Relaxed structures: P63/mmc LiO(11-20) on F-43m ZnS(110)

1 cell of LiO(11-20) on 2 of ZnS(110), with [1-100] along [001]; the film is strained by +0.4% and +0.0% in the plane and +0.1% along its normal. The learned potential PET-MAD placed the film on the substrate, for up to three pairs of terminations. DFT then relaxed up to 6 Å on each side of the interface, with the rest of the substrate held and the rest of the film rigid, and the same atoms of each slab alone.

The interface (44 Li, 44 O, 20 S and 20 Zn atoms), relaxed in r2SCAN+rVV10:
128
Lattice="0 5.3705 0 -7.595 0 0 0 0 48" pbc="T T F"
S -3.799 4.121 6.758
S -0.002 4.121 6.758
Zn -5.699 3.067 7.324
Zn -1.902 3.067 7.324
Zn -7.593 5.366 8.699
Zn -3.796 5.366 8.699
S -5.695 1.343 8.8
S -1.898 1.343 8.8
Zn -5.695 2.696 10.706
Zn -1.898 2.696 10.706
S -7.594 4.047 10.657
S -3.796 4.047 10.657
Zn -3.798 0 12.577
Zn 0 0 12.577
S -5.696 1.343 12.577
S -1.899 1.343 12.577
Zn -5.696 2.685 14.476
Zn -1.899 2.685 14.476
S -3.798 4.028 14.476
S 0 4.028 14.476
Zn -3.798 0 16.375
Zn 0 0 16.375
S -5.696 1.343 16.375
S -1.899 1.343 16.375
Zn -5.696 2.685 18.273
Zn -1.899 2.685 18.273
S -3.798 4.028 18.273
S 0 4.028 18.273
S -5.696 1.284 20.112
Zn -3.749 0.003 20.167
Zn -0.048 0.003 20.167
S -1.899 1.387 20.207
Zn -5.697 2.728 21.88
S -3.784 4.006 22.056
S -0.014 4.006 22.055
Zn -1.899 2.616 22.233
Zn -7.342 0.011 23.864
Zn -4.05 0.014 23.863
S -5.697 1.663 23.872
S -1.898 1.067 23.985
Li -5.692 3.202 25.717
O -6.456 4.903 25.702
O -4.932 4.904 25.702
Li -0.252 1.824 25.847
Li -3.537 1.823 25.851
O -2.648 3.466 25.948
O -1.143 3.467 25.945
Li -1.897 5.116 25.909
Li -5.691 0.613 27.194
O -2.658 0.762 27.346
O -1.13 0.763 27.342
O -6.456 2.401 27.298
O -4.929 2.405 27.3
Li -7.584 4.247 27.328
Li -3.803 4.245 27.333
Li -1.894 2.553 27.441
O -6.456 5.135 28.843
O -4.931 5.152 28.843
Li -7.567 1.557 28.875
Li -3.814 1.562 28.889
Li -5.695 3.345 28.856
O -2.663 3.398 28.944
O -1.13 3.415 28.944
Li -1.893 5.183 28.879
O -2.659 0.642 30.431
Li -5.692 0.677 30.433
O -1.131 0.721 30.432
O -6.457 2.43 30.431
O -4.928 2.51 30.435
Li -1.895 2.476 30.432
Li -7.591 4.259 30.432
Li -3.794 4.258 30.433
Li -7.591 1.574 31.984
Li -3.794 1.573 31.985
O -2.659 3.328 31.983
Li -5.692 3.362 31.985
O -1.131 3.406 31.984
O -6.457 5.115 31.983
O -4.928 5.195 31.987
Li -1.895 5.161 31.984
O -2.659 0.642 33.535
Li -5.692 0.677 33.537
O -1.131 0.721 33.536
O -6.457 2.43 33.535
O -4.928 2.51 33.539
Li -1.895 2.476 33.536
Li -7.591 4.259 33.536
Li -3.794 4.258 33.537
Li -7.591 1.574 35.088
Li -3.794 1.573 35.089
O -2.659 3.328 35.087
Li -5.692 3.362 35.089
O -1.131 3.406 35.088
O -6.457 5.115 35.087
O -4.928 5.195 35.091
Li -1.895 5.161 35.088
O -2.659 0.642 36.639
Li -5.692 0.677 36.641
O -1.131 0.721 36.64
O -6.457 2.43 36.639
O -4.928 2.51 36.643
Li -1.895 2.476 36.64
Li -7.591 4.259 36.64
Li -3.794 4.258 36.641
Li -7.593 1.573 38.131
Li -3.798 1.575 38.111
O -2.659 3.323 38.166
O -1.129 3.34 38.169
Li -5.696 3.405 38.189
Li -1.895 5.118 38.189
O -6.457 5.182 38.167
O -4.925 5.199 38.171
Li -5.694 0.761 39.685
Li -1.898 2.389 39.685
O -2.652 0.565 39.787
O -1.134 0.566 39.792
O -6.454 2.582 39.789
O -4.936 2.585 39.79
Li -3.797 4.261 39.759
Li 0 4.256 39.762
Li -7.593 1.576 41.065
Li -3.796 1.573 41.061
O -6.453 0.001 41.224
O -4.929 0.002 41.226
O -2.657 3.147 41.223
O -1.134 3.147 41.228
Li -5.69 3.71 41.276
Li -1.894 4.811 41.275

The strained slab of P63/mmc LiO(11-20) alone (44 Li and 44 O atoms), relaxed in r2SCAN+rVV10:
88
Lattice="0 5.3705 0 -7.595 0 0 0 0 28.8" pbc="T T F"
Li -5.691 3.693 6.628
Li -1.896 4.824 6.627
O -2.661 3.161 6.707
O -1.131 3.161 6.706
O -6.458 5.356 6.706
O -4.927 5.357 6.708
Li -7.591 1.573 6.854
Li -3.794 1.573 6.86
O -2.655 0.566 8.135
O -1.132 0.568 8.132
O -6.455 2.579 8.133
O -4.933 2.582 8.136
Li -7.593 4.258 8.131
Li -3.794 4.259 8.135
Li -5.692 0.752 8.238
Li -1.897 2.394 8.237
Li -5.693 3.407 9.731
Li -1.895 5.112 9.731
Li -7.591 1.573 9.773
Li -3.794 1.574 9.794
O -2.661 3.321 9.77
O -1.13 3.337 9.77
O -6.458 5.182 9.771
O -4.926 5.198 9.772
O -2.659 0.642 11.295
Li -5.692 0.676 11.297
O -1.131 0.72 11.296
O -6.457 2.429 11.295
O -4.928 2.509 11.299
Li -1.895 2.475 11.296
Li -7.591 4.258 11.296
Li -3.794 4.257 11.297
Li -7.591 1.573 12.848
Li -3.794 1.572 12.849
O -2.659 3.327 12.847
Li -5.692 3.361 12.849
O -1.131 3.405 12.848
O -6.457 5.114 12.847
Li -1.895 5.16 12.848
O -4.928 5.194 12.851
O -2.659 0.642 14.399
Li -5.692 0.676 14.401
O -1.131 0.72 14.4
O -6.457 2.429 14.399
O -4.928 2.509 14.403
Li -1.895 2.475 14.4
Li -7.591 4.258 14.4
Li -3.794 4.257 14.401
Li -7.591 1.573 15.952
Li -3.794 1.572 15.953
O -2.659 3.327 15.951
Li -5.692 3.361 15.953
O -1.131 3.405 15.952
O -6.457 5.114 15.951
O -4.928 5.194 15.955
Li -1.895 5.16 15.952
O -2.659 0.642 17.503
Li -5.692 0.676 17.505
O -1.131 0.72 17.504
O -6.457 2.429 17.503
O -4.928 2.509 17.507
Li -1.895 2.475 17.504
Li -7.591 4.258 17.504
Li -3.794 4.257 17.505
Li -7.594 1.572 18.995
Li -3.798 1.574 18.975
O -2.659 3.322 19.03
O -1.129 3.339 19.034
O -6.457 5.181 19.031
O -4.925 5.198 19.035
Li -5.696 3.404 19.053
Li -1.895 5.117 19.053
Li -5.694 0.76 20.549
Li -1.898 2.388 20.549
Li -3.797 4.26 20.623
Li 0 4.255 20.626
O -2.652 0.564 20.651
O -1.134 0.566 20.656
O -6.454 2.581 20.653
O -4.936 2.584 20.654
Li -7.593 1.575 21.929
Li -3.796 1.573 21.925
O -6.453 0 22.088
O -4.929 0.001 22.09
O -2.657 3.147 22.087
O -1.134 3.146 22.092
Li -5.69 3.709 22.14
Li -1.894 4.81 22.139
